Relaxed surfaces of Sr7GeN6 (Pbcn)

Miller indices refer to the conventional cell with roughly a = 11.5 Å, b = 6.6 Å, c = 13.8 Å. A slab's termination, or an adsorbate's site, needn't be the most stable one. Unless it was free, the lattice is the bulk crystal's, which may come from another functional.

A (112) slab (12 Ge, 72 N and 84 Sr atoms), relaxed in r2SCAN with the first 70 atoms held:
168
Lattice="13.2903 0 0 6.4866 17.9352 0 0 0 29.6467" pbc="T T F"
Sr 13.922 9.124 11.965
N 8.248 17.705 11.972
Sr 16.36 13.471 12.102
Sr 6.56 4.266 12.323
Sr 6.689 15.495 12.347
Sr 13.334 15.495 12.347
N 11.993 7.212 12.406
N 11.027 14.357 12.838
Sr 3.041 6.074 12.897
Sr 9.686 6.074 12.897
Sr 16.46 17.302 12.921
Sr 6.66 8.097 13.142
N 1.482 3.864 13.272
Sr 9.099 12.445 13.279
Sr 12.179 3.454 13.375
Sr 3.626 9.742 13.427
N 17.673 15.229 13.558
N 11.928 0.973 13.698
N 9.028 3.539 13.667
N 8.526 9.888 13.654
Sr 7.028 1.224 13.798
Sr 11.041 9.464 13.765
N 6.923 13.438 13.951
Sr 1.153 0.945 14.136
Sr 4.033 2.777 14.128
Sr 14.243 11.834 14.086
N 17.395 12.136 14.115
Sr 9.715 16.119 14.288
N 4.67 0.234 14.486
N 14.558 9.254 14.529
N 11.65 11.811 14.509
Ge 5.1 13.715 14.504
Ge 11.745 13.715 14.504
Sr 13.205 6.98 14.563
N 13.568 14.31 14.671
N 6.209 3.625 14.976
Ge 8.032 4.22 15.143
Ge 14.677 4.22 15.143
N 8.127 6.125 15.137
N 5.219 8.681 15.117
Sr 6.572 10.955 15.084
N 15.107 17.701 15.161
Sr 10.062 1.816 15.359
N 2.382 5.799 15.532
Sr 15.744 15.158 15.519
Sr 18.624 16.99 15.511
Sr 5.534 6.101 15.56
N 12.854 4.497 15.695
Sr 12.749 16.711 15.849
Sr 8.736 8.472 15.882
N 7.849 16.962 15.949
N 11.251 8.047 15.992
N 10.749 14.397 15.98
N 2.104 2.706 16.089
Sr 16.151 8.193 16.219
Sr 7.597 14.482 16.272
Sr 10.678 5.491 16.367
N 18.295 14.071 16.375
Sr 13.117 9.838 16.505
Sr 3.316 0.633 16.725
Sr 10.091 11.861 16.75
Sr 16.736 11.861 16.75
N 8.75 3.578 16.809
N 7.784 10.723 17.241
Sr 6.443 2.44 17.299
Sr 13.088 2.44 17.299
Sr 13.217 13.669 17.324
Sr 3.417 4.464 17.544
N 11.529 0.231 17.674
Sr 5.855 8.811 17.682
Sr 7.008 17.205 7.581
Sr 9.657 0.701 7.884
Sr 12.115 16.184 8.375
Sr 13.4 3.29 8.529
Sr 3.428 1.488 8.601
N 14.128 17.661 8.586
Sr 15.236 7.073 8.94
N 4.591 7.262 9.034
Sr 6.952 13.383 9.115
N 1.111 1.013 9.152
N 1.96 4.539 9.439
Sr 10.35 5.342 9.351
Sr 14.48 13.525 9.431
N 10.004 17.114 9.43
N 12.38 7.031 9.505
Sr 4.407 4.823 9.648
N 12.263 14.219 9.72
Sr 17.574 15.503 9.662
N 6.988 15.984 9.693
Sr 6.751 1.863 9.804
Sr 7.18 6.616 9.755
Sr 16.849 10.695 9.965
N 7.945 4.12 10.122
N 10.23 0.101 10.151
N 4.713 12.994 10.165
Ge 8.27 17.35 10.153
Ge 14.95 17.233 10.25
N 11.915 3.476 10.61
N 9.429 7.323 10.615
Sr 9.975 14.561 10.563
Ge 4.482 7.807 10.805
Ge 11.285 7.908 10.766
N 8.386 12.491 10.82
N 15.33 15.463 10.761
N 4.54 2.441 10.909
Sr 8.934 9.913 10.875
Sr 12.434 0.881 10.96
Sr 13.391 5.496 11.101
N 11.386 9.737 11.127
Sr 2.031 2.711 11.196
Sr 12.075 12.095 11.243
Sr 9.586 2.573 11.34
N 15.93 7.914 11.262
N 5.291 9.431 11.363
N 14.639 11.707 11.411
N 7.494 0.179 11.624
Sr 4.451 0.076 11.77
N 5.324 6.294 11.772
Sr 6.148 11.79 11.91
Sr 13.629 6.146 17.736
N 14.453 11.641 17.875
Sr 15.326 17.859 17.877
N 12.283 17.756 18.022
N 5.138 6.229 18.236
N 14.486 8.504 18.284
Sr 10.191 15.362 18.307
Sr 7.702 5.841 18.404
N 3.847 10.021 18.385
N 8.391 8.198 18.52
Sr 6.386 12.439 18.545
Sr 17.746 15.225 18.451
N 15.237 15.495 18.738
Sr 7.343 17.055 18.687
N 11.391 5.444 18.827
Sr 10.843 8.022 18.772
Ge 15.295 10.128 18.842
N 4.447 2.472 18.886
Ge 8.492 10.027 18.881
N 10.348 10.612 19.032
N 7.862 14.46 19.037
Sr 9.802 3.374 19.084
Ge 4.827 0.702 19.397
Ge 11.507 0.586 19.493
N 15.064 4.942 19.482
N 11.832 13.816 19.525
N 9.547 17.835 19.496
Sr 2.928 7.24 19.682
Sr 13.026 16.072 19.843
N 7.514 3.717 19.926
Sr 12.597 11.32 19.892
N 12.788 1.952 19.954
Sr 2.203 2.433 19.985
Sr 15.37 13.112 19.999
N 7.397 10.904 20.142
N 9.773 0.821 20.217
Sr 5.297 4.41 20.215
N 17.817 13.396 20.208
Sr 9.427 12.594 20.295
Sr 12.825 4.553 20.532
N 18.666 16.922 20.494
N 15.186 10.673 20.613
Sr 4.541 10.862 20.707
Sr 16.349 16.447 21.045
N 5.649 0.274 21.06
Sr 6.376 14.645 21.118
Sr 7.662 1.751 21.272
Sr 10.12 17.234 21.763
Sr 12.768 0.731 22.066

A (112) slab (20 Ge, 120 N and 140 Sr atoms), relaxed in r2SCAN with the first 70 atoms held:
280
Lattice="13.2903 0 0 6.4866 17.9352 0 0 0 38.4516" pbc="T T F"
Sr 10.678 5.491 16.367
N 18.295 14.071 16.375
Sr 13.117 9.838 16.505
Sr 3.316 0.633 16.725
Sr 10.091 11.861 16.75
Sr 16.736 11.861 16.75
N 8.75 3.578 16.809
N 7.784 10.723 17.241
Sr 6.443 2.44 17.299
Sr 13.088 2.44 17.299
Sr 13.217 13.669 17.324
Sr 3.417 4.464 17.544
N 11.529 0.231 17.674
Sr 5.855 8.811 17.682
Sr 13.673 6.108 17.83
Sr 15.423 17.755 17.777
N 14.429 11.595 17.96
N 5.282 6.255 18.057
N 15.171 15.275 18.1
N 12.271 17.84 18.069
Sr 7.798 5.83 18.167
Sr 10.271 15.526 18.201
N 3.679 9.805 18.354
Sr 10.999 8.2 18.489
N 14.151 8.503 18.517
Sr 17.686 15.247 18.538
Sr 7.277 17.078 18.53
Sr 6.472 12.485 18.69
N 11.315 5.621 18.932
N 8.407 8.177 18.912
Ge 8.502 10.081 18.906
Ge 15.147 10.081 18.906
N 7.913 14.536 18.889
Sr 9.962 3.346 18.965
N 10.324 10.677 19.073
N 9.453 17.927 19.378
Ge 4.788 0.587 19.545
Ge 11.433 0.587 19.545
N 4.884 2.491 19.54
N 1.976 5.047 19.52
Sr 3.329 7.321 19.486
N 11.864 14.067 19.563
Sr 13.305 16.118 19.761
N 12.429 2.165 19.935
Sr 12.5 11.525 19.922
Sr 15.381 13.356 19.913
Sr 2.291 2.468 19.963
N 9.611 0.863 20.098
Sr 5.492 4.838 20.284
Sr 9.506 13.078 20.251
N 8.008 4.413 20.395
N 7.506 10.763 20.383
N 17.896 13.328 20.351
N 18.638 17.008 20.491
Sr 12.908 4.559 20.622
Sr 4.354 10.848 20.674
Sr 7.435 1.857 20.77
N 15.052 10.437 20.777
Sr 9.874 6.204 20.907
Sr 6.56 14.934 21.128
Sr 6.848 8.228 21.152
Sr 13.493 8.228 21.152
N 11.993 17.88 21.211
N 4.541 7.09 21.643
Sr 9.974 10.035 21.726
Sr 9.686 16.742 21.702
Sr 16.331 16.742 21.702
Sr 13.464 0.83 21.947
Sr 2.612 5.177 22.084
N 14.772 14.532 22.077
Sr 7.117 17.173 7.613
Sr 9.703 0.632 7.842
Sr 12.111 16.168 8.347
Sr 13.393 3.24 8.549
N 14.161 17.604 8.538
Sr 3.444 1.474 8.559
Sr 15.202 7.043 8.921
N 4.576 7.275 9.01
Sr 6.985 13.369 9.1
N 1.127 0.995 9.218
N 1.924 4.538 9.424
Sr 10.376 5.322 9.404
Sr 14.525 13.54 9.416
N 9.998 17.082 9.379
Sr 4.36 4.829 9.635
N 12.458 7.131 9.641
Sr 17.628 15.504 9.644
Sr 6.815 1.868 9.692
Sr 7.171 6.598 9.717
N 7.022 15.955 9.705
N 12.298 14.279 9.791
Sr 16.936 10.728 9.886
N 10.24 0.087 10.117
N 8.006 4.116 10.088
N 4.777 12.993 10.182
Ge 14.958 17.215 10.223
Ge 8.3 17.332 10.19
N 11.943 3.476 10.6
N 9.4 7.32 10.601
Sr 9.933 14.608 10.574
N 4.55 2.405 10.658
Ge 4.455 7.785 10.792
Sr 8.91 9.903 10.833
N 8.423 12.489 10.798
N 15.383 15.46 10.777
Ge 11.238 7.868 10.872
Sr 12.439 0.85 10.98
Sr 11.984 12.081 11.068
Sr 2.07 2.732 11.189
Sr 13.42 5.5 11.154
N 11.343 9.712 11.183
Sr 9.63 2.541 11.336
N 15.909 7.863 11.253
N 5.255 9.428 11.335
N 14.613 11.726 11.297
N 7.482 0.175 11.575
Sr 13.879 9.181 11.643
Sr 4.549 0.126 11.718
N 5.326 6.277 11.754
Sr 6.209 11.743 11.936
N 8.359 17.576 12.02
Sr 16.454 13.5 12.118
Sr 6.588 4.216 12.236
Sr 13.214 15.328 12.163
Sr 6.728 15.347 12.364
N 11.853 7.05 12.537
Sr 9.565 6.117 12.915
N 10.935 14.31 12.867
Sr 16.428 17.199 12.856
Sr 3.037 6.15 13.045
Sr 6.626 8.16 13.079
N 1.563 3.894 13.305
Sr 9.15 12.435 13.274
Sr 12.19 3.504 13.359
Sr 3.544 9.775 13.379
N 11.937 1.028 13.593
N 9.006 3.551 13.629
N 8.429 9.912 13.567
N 17.763 15.227 13.595
Sr 10.997 9.492 13.717
Sr 7.132 1.208 13.819
Sr 14.135 11.819 13.922
N 6.947 13.378 14.013
Sr 1.131 0.925 14.109
N 17.405 12.127 14.148
Sr 4.026 2.754 14.222
Sr 9.712 16.164 14.215
N 4.688 0.318 14.39
N 14.521 9.288 14.495
Ge 5.128 13.694 14.534
Ge 11.712 13.715 14.518
Sr 13.175 7.048 14.582
N 11.629 11.81 14.623
N 13.544 14.288 14.638
N 6.206 3.618 14.928
Ge 8.032 4.219 15.137
N 5.179 8.658 15.115
Sr 6.546 10.944 15.103
Ge 14.681 4.236 15.175
N 8.134 6.119 15.199
N 15.16 17.683 15.164
Sr 10.094 1.81 15.317
Sr 5.565 6.122 15.544
Sr 15.733 15.125 15.495
Sr 18.604 16.985 15.486
N 2.329 5.825 15.614
N 12.852 4.45 15.685
Sr 12.741 16.695 15.793
Sr 8.74 8.487 15.858
N 7.844 16.994 15.922
N 11.24 8.04 16.03
N 10.758 14.462 15.99
N 2.145 2.709 16.08
Sr 16.143 8.231 16.222
Sr 7.62 14.496 16.267
Sr 10.438 2.437 22.229
Sr 12.157 14.108 22.184
N 2.05 2.628 22.422
N 11.145 7.959 22.371
N 11.933 11.609 22.53
N 9.019 14.141 22.461
Sr 4.55 2.181 22.593
Sr 7.036 11.908 22.658
N 10.962 4.843 22.838
N 13.729 6.218 22.767
Sr 7.725 4.545 22.908
Sr 14.464 11.619 22.965
Sr 17.334 13.478 22.957
Sr 16.487 8.857 23.134
N 8.112 2.009 23.337
N 5.156 4.549 23.252
Ge 5.258 6.449 23.314
Ge 11.9 6.432 23.277
N 4.617 10.92 23.288
Sr 13.231 17.659 23.349
N 7.084 7.049 23.523
N 6.232 14.315 23.814
N 8.147 16.793 23.829
Sr 13.406 3.62 23.87
Ge 8.064 14.888 23.934
Ge 14.649 14.909 23.917
N 12.06 1.38 23.957
N 8.603 10.35 24.062
Sr 9.265 7.913 24.229
Sr 10.065 12.439 24.237
Sr 12.159 9.743 24.343
N 15.662 16.476 24.304
N 12.83 15.226 24.439
Sr 18.932 16.784 24.529
Sr 6.159 9.46 24.633
Sr 2.293 1.176 24.735
N 4.284 7.117 24.822
N 4.861 0.756 24.885
N 14.644 9.64 24.858
N 15.304 13.377 24.856
Sr 9.746 0.893 25.073
N 11.727 6.774 25.146
Sr 14.391 7.164 25.093
Sr 10.627 16.168 25.177
Sr 6.664 2.508 25.373
Sr 10.253 4.518 25.407
Sr 3.725 4.551 25.537
Sr 16.639 11.404 25.596
N 8.842 14.293 25.585
N 1.437 3.618 25.915
Sr 13.049 13.256 26.088
Sr 6.702 6.452 26.216
Sr 6.563 13.275 26.289
Sr 16.613 15.103 26.334
N 11.418 11.028 26.432
Sr 13.568 16.86 26.516
N 7.964 4.391 26.698
Sr 8.741 10.542 26.733
Sr 12.702 1.486 26.808
N 5.809 10.493 26.876
N 8.036 1.24 27.117
Sr 3.66 8.127 27.115
N 10.671 2.805 27.199
N 18.454 16.877 27.155
N 1.947 0.956 27.269
Sr 13.161 5.168 27.297
Sr 11.221 7.936 27.262
Sr 7.793 16.522 27.383
Sr 14.142 9.818 27.472
Sr 4.38 0.765 27.619
Ge 2.053 2.8 27.58
Ge 8.835 2.883 27.659
N 17.684 13.143 27.675
N 11.354 16.114 27.654
N 8.74 8.263 27.794
N 3.89 3.348 27.851
N 14.637 7.192 27.851
Sr 9.844 13.995 27.877
Ge 4.819 11.388 28.228
N 16.341 10.581 28.335
Ge 11.477 11.271 28.262
N 15 15.61 28.269
N 5.284 6.552 28.364
Sr 16.131 17.875 28.565
Sr 6.119 4.07 28.734
N 12.755 12.648 28.747
N 7.479 14.324 28.66
N 14.123 3.537 28.811
Sr 8.93 5.839 28.816
Sr 6.475 8.8 28.76
Sr 15.439 13.099 28.808
Sr 2.915 5.346 29.047
N 11.367 6.13 29.028
Sr 18.543 15.063 29.035
N 9.779 11.521 29.073
N 12.163 9.673 29.233
N 8.714 3.393 29.442
Sr 12.792 15.234 29.351
Sr 11.378 3.625 29.531
Sr 13.188 7.428 29.903
Sr 9.846 9.194 29.893
N 5.616 10.999 29.914
Sr 7.665 12.435 30.104
Sr 16.878 10.036 30.609
Sr 12.66 11.43 30.838

A (013) slab (12 Ge, 72 N and 84 Sr atoms), relaxed in r2SCAN with the first 68 atoms held:
168
Lattice="11.5554 0 0 0 24.0681 0 0 0 27.1909" pbc="T T F"
Ge 5.778 17.098 11.435
Sr 11.112 22.629 11.42
Sr 11.112 10.452 11.521
Sr 0 17.043 11.473
Sr 8.952 13.811 11.645
Sr 3.409 1.56 11.746
Sr 9.187 19.822 11.672
Sr 3.174 7.57 11.772
Sr 5.778 4.338 11.944
Sr 5.335 10.93 11.897
N 6.296 1.659 12.035
Ge 0 4.284 11.983
Sr 5.335 22.821 11.998
N 1.461 3.044 12.162
N 1.461 15.001 12.217
N 1.92 9.836 12.268
N 7.697 21.909 12.324
N 0.518 6.03 12.547
Sr 2.368 12.427 12.566
Sr 3.174 18.471 12.568
Sr 8.381 0.224 12.736
Sr 9.187 6.268 12.739
N 11.037 12.665 12.757
N 9.636 8.86 13.036
N 3.858 20.855 12.981
N 10.095 3.694 13.088
N 10.095 15.651 13.142
Ge 0 14.411 13.322
N 5.26 17.036 13.269
Sr 6.221 19.943 13.307
Sr 6.221 7.765 13.407
Sr 5.778 14.357 13.36
Sr 8.381 11.125 13.532
Sr 8.146 17.135 13.558
Sr 2.368 22.942 13.632
Sr 2.604 4.884 13.659
Sr 0 1.652 13.831
Sr 0.443 8.244 13.784
Ge 5.778 1.598 13.869
Sr 0.443 20.134 13.884
N 11.037 23.041 13.922
N 4.317 0.358 14.049
N 4.317 12.315 14.103
N 3.858 7.149 14.154
N 9.636 19.222 14.21
N 5.26 3.344 14.434
Sr 3.409 9.74 14.452
Sr 2.604 15.784 14.455
Sr 8.146 3.582 14.625
N 6.296 9.979 14.644
Sr 8.952 21.606 14.623
N 7.697 6.173 14.923
N 1.92 18.168 14.867
N 7.239 1.008 14.974
N 7.239 12.964 15.029
Sr 0 11.67 15.246
Ge 5.778 11.725 15.208
N 0.518 14.349 15.156
Sr 11.112 17.256 15.193
Sr 11.112 5.079 15.294
Sr 8.952 8.439 15.419
Sr 9.187 14.449 15.445
Sr 3.174 2.197 15.545
Sr 3.409 20.255 15.519
Sr 5.335 5.557 15.67
Sr 5.778 23.034 15.718
Sr 5.335 17.448 15.771
Ge 0 22.979 15.756
Sr 9.434 19.553 7.634
Sr 11.068 16.059 7.911
Sr 4.096 8.117 8.152
Sr 0.324 22.27 8.188
Sr 5.129 4.372 8.281
N 6.029 6.707 8.326
Sr 2.705 17.931 8.453
N 1.269 20.053 8.471
Sr 3.586 23.877 8.593
N 1.628 8.472 8.709
Ge 0.138 9.522 8.667
Sr 9.445 11.913 8.783
Sr 8.228 5.804 8.86
N 1.534 15.93 9.025
N 0.314 11.291 9.125
N 10.098 8.879 9.247
N 7.144 3.692 9.288
N 9.768 14.376 9.316
N 10.337 18.103 9.288
N 3.767 2.18 9.354
N 10.073 21.073 9.354
Sr 6.238 1.51 9.621
N 5.427 22.472 9.564
Sr 6.101 13.273 9.693
Sr 8.264 16.516 9.713
Ge 11.455 19.631 9.652
Sr 5.895 19.847 9.839
Sr 8.147 22.687 9.779
Sr 2.33 4.205 9.922
Sr 2.701 10.566 9.872
Sr 0.364 1.571 9.978
Sr 0.616 13.715 9.963
N 11.162 4.326 10.125
Sr 0.031 6.886 10.086
N 1.642 23.314 10.118
Ge 5.7 6.878 10.174
N 4.387 17.878 10.344
N 9.734 0.49 10.538
N 4.224 5.654 10.459
N 5.099 8.675 10.54
Sr 7.986 9.045 10.535
Sr 2.637 21.022 10.505
N 3.923 12.662 10.596
Sr 3.388 15.251 10.574
Sr 9.032 2.968 10.729
N 7.678 11.638 10.987
N 6.367 15.361 10.978
N 7.237 6.531 11.202
N 7.27 18.296 11.359
N 0.461 19.716 11.429
N 6.238 20.36 15.762
N 1.492 21.781 15.832
N 1.46 9.478 15.989
N 0.589 0.648 16.213
N 1.9 4.371 16.204
Sr 3.254 13.041 16.461
Sr 9.165 0.758 16.617
N 9.701 3.346 16.595
Sr 2.208 6.964 16.656
N 10.877 7.334 16.65
N 10.002 10.355 16.731
N 3.956 15.519 16.653
Sr 8.414 19.055 16.685
N 10.164 22.199 16.847
Ge 11.478 9.13 17.017
Sr 5.808 9.123 17.105
N 5.384 11.683 17.066
N 7.42 16.763 17.073
Sr 6.394 2.294 17.228
Sr 6.142 14.438 17.213
Sr 8.479 5.443 17.318
Sr 8.108 11.804 17.269
Sr 2.37 17.39 17.412
Sr 0.117 20.229 17.352
Sr 0.324 2.736 17.498
Ge 5.677 20.446 17.539
Sr 2.486 23.56 17.478
Sr 0.46 14.499 17.57
N 11.205 17.605 17.627
N 9.545 13.828 17.837
N 4.296 19.004 17.837
N 3.99 1.633 17.874
N 4.32 7.13 17.943
N 1.366 12.317 17.903
N 4.559 21.974 17.902
N 6.092 4.718 18.066
N 7.312 0.079 18.166
Sr 2.45 10.205 18.331
Sr 3.667 4.096 18.407
Ge 5.916 6.487 18.524
N 7.405 7.537 18.482
Sr 9.364 16.2 18.598
N 7.047 20.024 18.72
Sr 8.483 22.146 18.738
N 0.251 9.301 18.865
Sr 10.906 11.637 18.91
Sr 9.874 7.891 19.039
Sr 6.102 17.807 19.003
Sr 5.291 24.018 19.28
Sr 3.656 20.524 19.557

A (100) slab (4 Ge, 24 N and 28 Sr atoms), relaxed in r2SCAN:
56
Lattice="6.5654 0 0 0 13.8323 0 0 0 26.385" pbc="T T F"
Sr 2.397 4.922 7.808
Sr 4.168 11.838 7.808
Sr 4.432 1.852 8.361
Sr 2.133 8.768 8.361
N 1.059 6.667 8.67
N 5.506 13.583 8.67
N 1.971 2.716 8.98
N 4.595 9.632 8.98
Sr 1.225 0.221 9.576
Sr 5.34 7.137 9.576
N 4.003 4.964 9.721
N 2.562 11.88 9.721
Sr 6.44 3.786 10.28
Sr 0.125 10.702 10.28
Ge 3.017 3.473 10.4
Ge 3.548 10.389 10.4
N 4.325 2.257 11.023
Sr 1.812 6.633 10.978
N 2.24 9.173 11.023
Sr 4.753 13.549 10.978
N 1.886 4.044 11.801
N 4.68 10.96 11.801
N 6.033 6.884 12.219
N 0.532 13.8 12.219
Sr 4.215 5.148 12.619
Sr 2.351 12.064 12.619
Sr 2.266 1.729 12.938
Sr 4.299 8.646 12.938
Sr 5.549 1.729 13.447
Sr 1.016 8.646 13.447
Sr 0.932 5.148 13.765
Sr 5.633 12.064 13.765
N 2.751 6.884 14.166
N 3.815 13.8 14.166
N 5.168 4.044 14.584
N 1.397 10.96 14.584
N 1.043 2.257 15.362
Sr 5.095 6.633 15.407
N 5.523 9.173 15.362
Sr 1.471 13.549 15.407
Ge 6.3 3.473 15.985
Ge 0.265 10.389 15.985
Sr 3.158 3.786 16.105
Sr 3.408 10.702 16.105
N 0.721 4.964 16.664
N 5.845 11.88 16.664
Sr 4.508 0.221 16.809
Sr 2.058 7.137 16.809
N 5.254 2.716 17.405
N 1.312 9.632 17.405
N 4.342 6.667 17.715
N 2.224 13.583 17.715
Sr 1.15 1.852 18.024
Sr 5.416 8.768 18.024
Sr 5.68 4.922 18.577
Sr 0.885 11.838 18.577

A (110) slab (8 Ge, 48 N and 56 Sr atoms), relaxed in r2SCAN with the first 52 atoms held:
112
Lattice="13.2903 0 0 0 13.8323 0 0 0 27.635" pbc="T T F"
Ge 1.386 3.458 11.377
Ge 8.032 3.458 11.377
Sr 10.999 8.658 11.425
Sr 4.354 12.091 11.425
Sr 4.033 1.699 11.513
Sr 10.678 5.217 11.513
N 6.209 2.893 11.628
N 12.854 4.023 11.628
N 8.407 8.909 11.765
N 1.762 11.84 11.765
Sr 7.028 0.291 12.248
Sr 0.382 6.625 12.248
N 11.928 0.034 12.33
N 5.282 6.882 12.33
Sr 1.153 0.291 12.685
Sr 7.798 6.625 12.685
Sr 3.329 8.615 12.753
Sr 9.974 12.133 12.753
Sr 10.062 1.742 13.074
N 2.104 2.893 13.071
N 8.75 4.023 13.071
Sr 3.417 5.175 13.074
N 11.315 6.95 13.408
N 4.67 13.798 13.408
Sr 0.203 10.374 13.461
Sr 6.848 10.374 13.461
N 8.621 0.034 14.227
Sr 6.443 3.458 14.174
Sr 13.088 3.458 14.174
N 1.976 6.882 14.227
Sr 9.874 8.658 14.561
N 4.541 9.809 14.564
N 11.186 10.939 14.564
Sr 3.228 12.091 14.561
Sr 3.316 1.699 14.882
Sr 9.962 5.217 14.882
Sr 5.492 7.208 14.95
Sr 12.138 13.541 14.95
N 8.008 6.95 15.305
N 1.363 13.798 15.305
Sr 12.908 7.208 15.387
Sr 6.263 13.541 15.387
N 11.529 1.993 15.87
N 4.884 4.923 15.87
N 0.436 9.809 16.007
N 7.081 10.939 16.007
Sr 2.612 8.615 16.122
Sr 9.257 12.133 16.122
Sr 8.936 1.742 16.21
Sr 2.291 5.175 16.21
Ge 5.259 10.374 16.258
Ge 11.904 10.374 16.258
Sr 2.683 9.673 7.663
Sr 9.328 11.076 7.663
N 1.448 7.618 8.073
N 8.093 13.13 8.073
Sr 12.9 8.891 8.842
Sr 6.255 11.857 8.842
Sr 6.791 1.377 8.881
Sr 0.146 5.539 8.881
N 7.821 9.626 8.903
N 1.176 11.123 8.903
Sr 9.008 7.042 9.067
Sr 2.363 13.707 9.067
N 11.391 6.922 9.685
N 4.746 13.826 9.685
Sr 2.797 7.25 9.932
Sr 9.442 13.499 9.932
N 3.696 9.745 10.23
N 10.342 11.003 10.23
N 1.402 1.789 10.397
N 8.047 5.127 10.397
Sr 12.215 1.945 10.509
Sr 5.57 4.971 10.509
Sr 6.031 8.701 10.492
Ge 8.535 10.338 10.531
Ge 1.89 10.41 10.531
Sr 12.676 12.048 10.492
N 8.863 1.885 10.764
N 2.218 5.031 10.764
N 0.812 8.999 11.253
N 7.457 11.75 11.253
N 5.833 2.083 16.382
N 12.479 4.833 16.382
N 11.072 8.801 16.871
N 4.427 11.947 16.871
Sr 0.614 1.784 17.142
Ge 11.4 3.422 17.104
Ge 4.755 3.494 17.104
Sr 7.259 5.132 17.142
Sr 7.721 8.862 17.126
Sr 1.076 11.887 17.126
N 5.243 8.705 17.238
N 11.889 12.043 17.238
N 2.949 2.829 17.405
N 9.594 4.087 17.405
Sr 3.848 0.334 17.702
Sr 10.494 6.583 17.702
N 8.544 0.006 17.95
N 1.899 6.91 17.95
Sr 10.928 0.126 18.568
Sr 4.282 6.79 18.568
N 12.115 2.709 18.732
N 5.47 4.207 18.732
Sr 7.036 1.975 18.793
Sr 0.39 4.941 18.793
Sr 13.145 8.293 18.754
Sr 6.5 12.456 18.754
N 5.197 0.702 19.562
N 11.843 6.214 19.562
Sr 3.962 2.757 19.972
Sr 10.608 4.16 19.972

A (111) slab (8 Ge, 48 N and 56 Sr atoms), relaxed in r2SCAN with the first 46 atoms held:
112
Lattice="13.2903 0 0 3.2433 14.9638 0 0 0 26.6838" pbc="T T F"
N 11.993 6.181 11.548
Sr 2.091 1.476 11.639
Ge 5.1 13.014 11.64
Ge 11.745 13.014 11.64
N 13.568 13.632 11.624
N 4.104 11.391 11.732
Sr 3.626 8.9 11.78
Sr 14.243 11.093 11.794
Sr 9.506 1.309 12.043
Sr 6.66 7.244 11.991
N 8.526 9.107 11.954
N 4.606 1.579 12.066
Sr 11.041 8.733 12.184
N 11.65 11.196 12.205
Sr 15.744 14.692 12.185
Sr 6.56 3.342 12.335
Sr 3.041 5.238 12.352
Sr 9.686 5.238 12.352
N 10.749 14.1 12.85
N 14.558 8.758 12.977
Sr 6.572 10.547 13.006
Sr 7.597 14.267 13.104
N 5.005 13.905 13.323
N 1.482 3.237 13.361
Sr 12.179 2.875 13.58
Sr 13.205 6.594 13.677
N 5.219 8.383 13.707
N 9.028 3.042 13.834
Sr 3.446 11.903 14.332
Sr 10.091 11.903 14.332
Sr 13.217 13.799 14.349
Sr 4.033 2.449 14.498
N 8.127 5.946 14.479
Sr 8.736 8.408 14.5
N 11.928 0.599 14.618
Sr 7.028 0.868 14.64
N 11.251 8.035 14.73
Sr 13.117 9.897 14.693
Sr 5.534 6.048 14.89
Sr 2.861 8.241 14.904
Sr 1.153 0.701 15.045
Ge 1.386 4.127 15.044
Ge 8.032 4.127 15.044
N 2.382 5.751 14.952
N 6.209 3.509 15.059
N 7.784 10.96 15.136
Sr 2.014 5.025 8.239
Sr 3.519 9.03 8.196
N 4.84 11.292 8.286
N 4.641 5.091 8.351
Sr 6.076 13.35 8.75
N 12.327 5.138 8.8
Sr 13.482 1.263 9.038
Sr 12.275 10.42 8.951
Sr 10.371 3.472 9.206
Sr 7.112 4.656 9.167
Sr 12.913 14.455 9.311
N 1.905 2.844 9.523
Sr 8.857 8.018 9.463
N 11.285 8.255 9.525
N 14.642 10.119 9.471
Sr 2.959 12.128 9.454
Sr 4.332 3.01 9.677
Ge 4.517 6.246 9.797
Ge 11.302 6.343 9.767
N 5.32 7.966 9.848
N 9.381 5.718 9.876
N 11.061 13.092 9.864
Sr 6.082 10.262 9.954
N 7.983 2.212 10.205
N 2.679 6.519 10.216
N 4.341 14.227 10.31
Sr 13.937 7.822 10.442
Sr 6.433 0.252 10.65
Sr 13.363 4.16 10.777
N 11.833 2.004 10.91
Sr 9.282 11.475 10.927
N 6.943 12.565 11.121
N 5.371 5.129 11.205
N 14.406 12.013 15.478
N 12.834 4.577 15.562
N 4.701 0.174 15.774
Sr 10.495 5.666 15.757
Sr 6.414 12.981 15.907
Sr 10.1 1.926 16.034
Sr 5.84 9.32 16.242
N 2.146 2.915 16.374
N 3.807 10.623 16.468
N 11.793 14.93 16.479
Sr 13.695 6.879 16.73
N 8.716 4.049 16.82
N 14.457 9.176 16.836
N 10.396 11.424 16.808
Ge 8.475 10.798 16.916
Ge 15.26 10.895 16.886
Sr 15.445 14.131 17.007
Sr 3.527 5.013 17.23
N 5.135 7.023 17.212
N 8.492 8.886 17.158
Sr 10.92 9.123 17.221
N 4.581 14.297 17.161
Sr 6.863 2.686 17.373
Sr 12.665 12.485 17.517
Sr 9.406 13.67 17.478
Sr 3.051 0.915 17.646
Sr 7.501 6.721 17.733
Sr 13.7 3.792 17.934
N 7.45 12.004 17.884
N 15.136 12.05 18.332
N 1.646 5.85 18.397
Sr 4.472 12.116 18.444
Sr 2.967 8.111 18.488
